Relaxed structures from a DFT study of interstitial O in amorphous In-Ga oxide (In:Ga = 1:2)

They can include metastable forms and reference structures, such as a clean host or a free molecule. Learned potentials proposed many of the starting structures, and made any amorphous part.

A periodic cell (Ga48In24O109, charge -2), relaxed in HSE06:
181
Lattice="13.0356 0 0 0 13.0356 0 0 0 13.0356" pbc="T T T"
Ga 10.914 0.451 0.084
O 3.815 2.789 0.147
O 6.477 4.602 0.236
O 1.173 6.407 0.165
O 6.217 8.684 0.35
O 11.42 2.178 0.395
O 4.338 10.831 0.388
Ga 13.014 3.103 0.542
O 3.954 5.663 0.686
O 8.839 8.264 0.706
Ga 9.995 9.776 0.784
In 2.799 1.068 0.945
Ga 4.81 4.072 0.984
O 3.342 8.457 0.976
Ga 8.013 4.059 1.205
In 2.398 10.398 1.255
In 5.669 12.172 1.272
O 7.322 2.314 1.398
O 0.527 9.384 1.424
In 10.378 6.839 1.492
O 10.954 12.604 1.704
O 1.522 12.494 1.77
O 0.935 3.94 1.864
Ga 0.94 5.812 1.871
O 9.112 5.258 2.042
In 7.399 9.205 2.014
O 8.967 10.667 2.022
O 10.962 8.774 2.105
In 4.142 7.049 2.239
O 4.354 0.341 2.281
O 12.251 6.151 2.357
O 7.598 12.983 2.503
Ga 9.365 12.345 2.668
O 4.789 3.714 2.779
O 6.12 10.743 2.754
In 12.778 12.803 2.825
O 2.261 1.794 2.949
Ga 12.518 9.211 2.943
O 5.905 6.149 3.048
O 2.322 6.259 3.016
O 12.482 1.794 3.092
Ga 7.74 1.809 3.162
O 3.003 10.678 3.251
O 7.559 3.755 3.435
Ga 0.909 2.993 3.473
O 9.559 1.556 3.551
O 4.897 8.386 3.644
In 2.792 12.695 3.584
O 12.551 10.917 3.707
O 7.799 8.325 3.849
Ga 4.629 10.131 3.76
Ga 8.836 5.136 3.954
O 10.016 6.69 4.035
Ga 5.958 4.577 4.075
In 3.854 2.493 4.185
Ga 11.1 2.528 4.159
O 12.957 8.094 4.343
In 12.046 6.148 4.43
In 6.934 11.994 4.369
O 12.569 3.904 4.465
Ga 6.282 7.374 4.451
O 9.323 12.152 4.514
Ga 2.639 5.591 4.72
O 7.124 0.995 4.812
O 2.203 3.762 4.762
O 10.001 3.969 4.844
O 0.982 12.821 4.795
Ga 9.345 8.211 4.875
O 3.506 0.707 5.231
O 7.356 5.797 5.162
O 5.157 11.095 5.22
O 5.378 3.316 5.346
O 4.28 6.023 5.306
Ga 0.356 11.165 5.345
O 10.471 9.575 5.421
Ga 9.219 0.798 5.513
O 11.053 1.321 5.649
O 1.12 6.119 5.626
O 7.616 10.493 5.664
O 1.581 9.888 5.756
Ga 1.031 8.032 5.911
Ga 9.352 10.939 6.086
O 5.941 8.156 6.191
Ga 1.937 0.773 6.316
In 0.347 4.211 6.394
O 11.631 5.636 6.408
O 8.556 2.278 6.542
O 0.609 2.017 6.595
In 6.466 2.09 6.591
O 9.029 7.528 6.595
O 2.882 8.045 6.624
Ga 6.061 10.01 6.591
Ga 9.747 3.648 6.683
Ga 4.482 7.114 6.886
O 12.351 11.211 6.853
O 9.185 12.577 6.98
Ga 7.547 6.267 7.068
Ga 11.998 1.464 7.215
O 12.712 8.233 7.241
Ga 2.775 9.842 7.205
Ga 11.482 9.62 7.3
O 2.083 12.172 7.27
Ga 10.37 6.459 7.392
O 6.143 0.213 7.476
O 9.014 5.111 7.511
O 3.224 1.554 7.587
O 5.76 5.811 7.567
O 4.482 10.541 7.632
O 11.266 3.155 7.676
O 9.739 9.983 7.846
In 4.145 12.708 7.754
O 0.73 4.442 8.344
O 7.048 10.258 8.284
O 6.184 3.053 8.477
In 7.859 12.544 8.551
O 12.131 0.4 8.699
O 3.385 4.423 8.656
O 7.547 7.352 8.679
O 4.548 7.993 8.745
Ga 8.421 8.982 8.665
In 0.516 11.497 8.655
Ga 5.224 4.597 8.854
O 1.954 9.779 8.859
Ga 2.96 2.621 8.976
O 10.9 7.064 9.018
O 8.673 1.409 9.304
O 1.917 7.143 9.285
O 12.107 9.964 9.271
In 12.955 7.849 9.364
In 12.037 4.119 9.476
Ga 1.854 5.328 9.569
Ga 5.987 7.369 9.724
In 5.457 10.558 9.723
Ga 7.531 2.763 9.775
O 4.209 12.355 9.807
Ga 3.071 8.478 9.874
In 10.485 0.697 10.032
O 1.511 2.606 10.14
O 9.405 11.919 10.145
O 7.839 4.447 10.243
O 1.379 12.456 10.242
O 6.775 12.155 10.323
O 4.075 2.379 10.448
O 5.478 5.691 10.386
O 0.026 5.767 10.365
O 9.168 8.746 10.392
O 10.413 4.669 10.599
In 10.557 10.27 10.631
O 11.611 2.402 10.685
In 9.699 6.585 10.731
O 6.309 8.891 10.755
In 0.352 1.067 10.928
O 3.785 10.033 10.911
In 5.159 0.678 11.141
Ga 2.752 11.65 11.234
O 6.735 2.068 11.309
O 2.538 4.859 11.289
O 3.68 7.659 11.505
O 0.031 8.18 11.459
Ga 2.753 3.035 11.642
Ga 6.878 5.193 11.555
O 11.777 12.908 11.611
O 7.838 6.768 11.661
Ga 8.062 12.033 11.687
Ga 10.69 3.541 12.074
Ga 12.664 6.311 12.095
Ga 7.668 8.624 12.105
O 3.428 0.077 12.237
O 9.173 0.448 12.406
Ga 2.869 6.313 12.405
O 8.484 10.398 12.368
O 1.534 10.677 12.367
O 10.915 6.816 12.503
Ga 4.499 9.085 12.645
Ga 0.079 9.565 12.648
O 11.317 10.171 12.57
O 1.258 2.048 12.704
O 12.22 4.48 12.694
O 6.654 12.981 12.737
Ga 7.793 1.674 12.771
O 8.978 3.319 12.767
